Relaxed structures: P63/mmc NbSe2(0001) on Fddd TiGe2(111)

7 cells of NbSe2(0001) on 3 of TiGe2(111), with [1-100] along [01-1]; the film is strained by +2.1% and −2.2% in the plane and +0.0% along its normal. The learned potential PET-MAD placed the film on the substrate, for up to three pairs of terminations. DFT then relaxed up to 6 Å on each side of the interface, with the rest of the substrate held and the rest of the film rigid, and the same atoms of each slab alone.

The interface (36 Ge, 14 Nb, 28 Se and 18 Ti atoms), relaxed in r2SCAN+rVV10:
96
Lattice="-3.7083 4.8769 0 -11.2106 -4.8769 0 0 0 35.84" pbc="T T F"
Ge -9.914 -2.243 6.582
Ge -8.649 2.634 6.582
Ge -3.676 2.634 6.582
Ge -12.187 0.472 7.223
Ge -7.214 0.472 7.223
Ge -2.241 0.472 7.223
Ti -12.339 -2.051 7.646
Ti -7.366 -2.051 7.646
Ti -6.101 2.826 7.646
Ti -14.79 -0.048 8.534
Ti -9.817 -0.048 8.534
Ti -4.844 -0.048 8.534
Ge -9.825 -2.67 9.03
Ge -8.561 2.207 9.03
Ge -3.588 2.207 9.03
Ge -12.342 -0.67 9.835
Ge -7.369 -0.67 9.835
Ge -2.396 -0.67 9.835
Ge -12.318 -3.287 10.184
Ge -11.053 1.59 10.184
Ge -6.08 1.59 10.184
Ge -9.859 -1.315 11.198
Ge -4.886 -1.315 11.198
Ge -3.622 3.562 11.198
Ti -9.869 -3.931 11.481
Ti -8.604 0.946 11.481
Ti -3.632 0.946 11.481
Ti -6.149 2.896 12.435
Ti -12.382 -1.964 12.452
Ti -7.412 -1.974 12.465
Ge -1.198 0.287 12.733
Ge -11.149 0.299 12.805
Ge -6.194 0.298 12.766
Ge -9.91 -2.646 13.807
Ge -8.679 2.236 13.776
Ge -3.701 2.261 13.762
Ge -3.69 -0.402 14.096
Ge -13.622 -0.403 14.21
Ge -8.66 -0.396 14.202
Ge -12.442 -3.215 14.812
Ge -6.176 1.678 14.907
Ge -7.43 -3.202 14.979
Ti -6.186 -0.949 15.42
Ti -4.943 3.914 15.425
Ti -11.179 -0.996 15.466
Ti -3.676 1.002 16.245
Ti -9.86 -3.887 16.397
Ti -8.592 1 16.419
Ge -3.735 -1.544 16.711
Ge -8.662 -1.57 16.92
Ge -2.654 3.361 16.988
Ge -1.119 1.306 17.208
Ge -11.048 0.988 17.45
Ge -6.005 1.127 17.399
Se -10.745 -3.578 19.723
Se -2.298 -0.77 19.699
Se -8.66 1.973 19.739
Se -8.159 -1.451 19.8
Se -11.312 -0.07 19.816
Se -2.838 2.773 19.754
Se -5.517 0.632 19.859
Nb -12.031 -2.005 21.396
Nb -6.164 -1.321 21.436
Nb -3.446 0.829 21.393
Nb -6.723 2.317 21.443
Nb -4.087 4.38 21.399
Nb -8.826 -3.321 21.459
Nb -9.357 0.183 21.47
Se -5.466 0.642 23.026
Se -2.818 2.736 23.025
Se -10.81 -3.552 23.075
Se -8.127 -1.453 23.101
Se -2.288 -0.734 23.106
Se -11.359 -0.113 23.07
Se -8.654 2.017 23.127
Se -10.129 -1.667 26.087
Se -4.264 -0.97 26.087
Se -13.319 -0.273 26.087
Se -7.455 0.423 26.087
Se -1.591 1.12 26.087
Se -10.646 1.817 26.087
Se -4.782 2.513 26.087
Nb -8.906 -3.281 27.736
Nb -12.097 -1.887 27.736
Nb -6.233 -1.19 27.736
Nb -9.424 0.203 27.736
Nb -3.56 0.9 27.736
Nb -6.751 2.293 27.736
Nb -4.077 4.383 27.736
Se -10.126 -1.666 29.403
Se -4.262 -0.969 29.403
Se -13.317 -0.272 29.403
Se -7.453 0.425 29.403
Se -1.589 1.121 29.403
Se -10.643 1.818 29.403
Se -4.779 2.515 29.403

The strained slab of P63/mmc NbSe2(0001) alone (14 Nb and 28 Se atoms), relaxed in r2SCAN+rVV10:
42
Lattice="-3.7083 4.8769 0 -11.2106 -4.8769 0 0 0 23.04" pbc="T T F"
Se -10.815 -3.564 6.694
Se -8.141 -1.474 6.694
Se -2.277 -0.777 6.694
Se -11.332 -0.08 6.694
Se -5.468 0.616 6.694
Se -8.659 2.01 6.694
Se -2.795 2.707 6.694
Nb -8.846 -3.341 8.363
Nb -12.037 -1.948 8.363
Nb -6.173 -1.251 8.363
Nb -9.364 0.143 8.363
Nb -3.499 0.839 8.363
Nb -6.69 2.233 8.363
Nb -4.017 4.323 8.363
Se -10.814 -3.562 10.016
Se -8.141 -1.472 10.016
Se -2.277 -0.775 10.016
Se -11.332 -0.079 10.016
Se -5.468 0.618 10.016
Se -8.658 2.012 10.016
Se -2.794 2.708 10.016
Se -10.096 -1.743 12.998
Se -4.232 -1.046 12.998
Se -13.287 -0.349 12.998
Se -7.423 0.347 12.998
Se -1.559 1.044 12.998
Se -10.614 1.741 12.998
Se -4.75 2.438 12.998
Nb -8.874 -3.357 14.647
Nb -12.065 -1.963 14.647
Nb -6.201 -1.266 14.647
Nb -9.392 0.127 14.647
Nb -3.528 0.824 14.647
Nb -6.718 2.217 14.647
Nb -4.045 4.307 14.647
Se -10.094 -1.741 16.315
Se -4.23 -1.045 16.315
Se -13.285 -0.348 16.315
Se -7.421 0.349 16.315
Se -1.557 1.045 16.315
Se -10.611 1.742 16.315
Se -4.747 2.439 16.315
